Relaxed point defects in HfZr2N6Sc6 (P-31m)

Each is one defect in a periodic cell, named by the atoms that it adds and removes. Nearby atoms may have rearranged, and its site needn't be the most stable one. Unless it was free, the lattice is the bulk crystal's, which may come from another functional.

One N vacancy (Hf4N23Sc24Zr8, net moment 1.2 μB), relaxed in r2SCAN+rVV10:
59
Lattice="-5.5864 0 7.8888 -5.5864 0 -7.8888 5.5864 -9.6759 0" pbc="T T T"
N -0.926 -8.081 -6.55
N -3.716 -3.264 -6.546
Sc -1.855 -6.458 -5.395
Sc -4.666 -1.65 -5.351
Sc -0.935 -8.057 -2.501
Sc -3.733 -6.457 -2.5
Sc 1.855 -6.454 -2.491
Sc -6.513 -4.84 -2.491
Sc -0.927 -4.836 -2.491
Sc -3.732 -3.222 -2.491
Sc -6.522 -1.619 -2.501
Sc -0.933 -1.63 -2.508
Sc -9.3 0 -2.49
Sc -3.718 0 -2.528
N -4.675 -8.08 -1.353
N -1.839 0 -1.352
N 0.916 -8.086 -1.342
N -1.875 -6.424 -1.34
N -4.629 -4.84 -1.334
N 0.957 -4.836 -1.334
N -7.461 -3.252 -1.34
N -1.877 -3.247 -1.336
N -4.67 -1.59 -1.342
N -7.416 0 -1.345
Zr 2.8 -8.071 -0.005
Zr -2.785 -8.041 -0.024
Zr -5.577 -6.469 0.004
Zr -0.011 -6.454 0.002
Hf -8.379 -4.828 0.004
Hf -2.793 -4.848 0.004
Zr -5.597 -3.222 0.002
Zr 0.009 -3.207 0.004
Zr -8.371 -1.635 -0.024
Zr -2.787 -1.605 -0.005
Hf -5.602 0 -0.003
Hf -0.041 0 -0.043
N -0.898 -8.085 1.338
N -3.716 -6.412 1.343
N 1.876 -6.43 1.333
N -6.546 -4.835 1.339
N -0.96 -4.841 1.339
N -3.71 -3.246 1.333
N -6.485 -1.591 1.338
N -0.926 -1.595 1.339
N -3.747 0 1.334
Sc 0.942 -8.057 2.495
Sc -4.666 -8.026 2.538
Sc -1.871 -6.485 2.495
Sc -4.665 -4.837 2.496
Sc 0.921 -4.839 2.496
Sc -7.458 -3.191 2.495
Sc -1.855 -3.218 2.493
Sc -4.644 -1.619 2.495
Sc -1.84 0 2.492
Sc -7.39 0 2.552
Sc -0.933 -8.046 5.381
Sc -3.733 -3.219 5.388
N -4.675 -1.596 6.536
N -1.877 -6.429 6.553
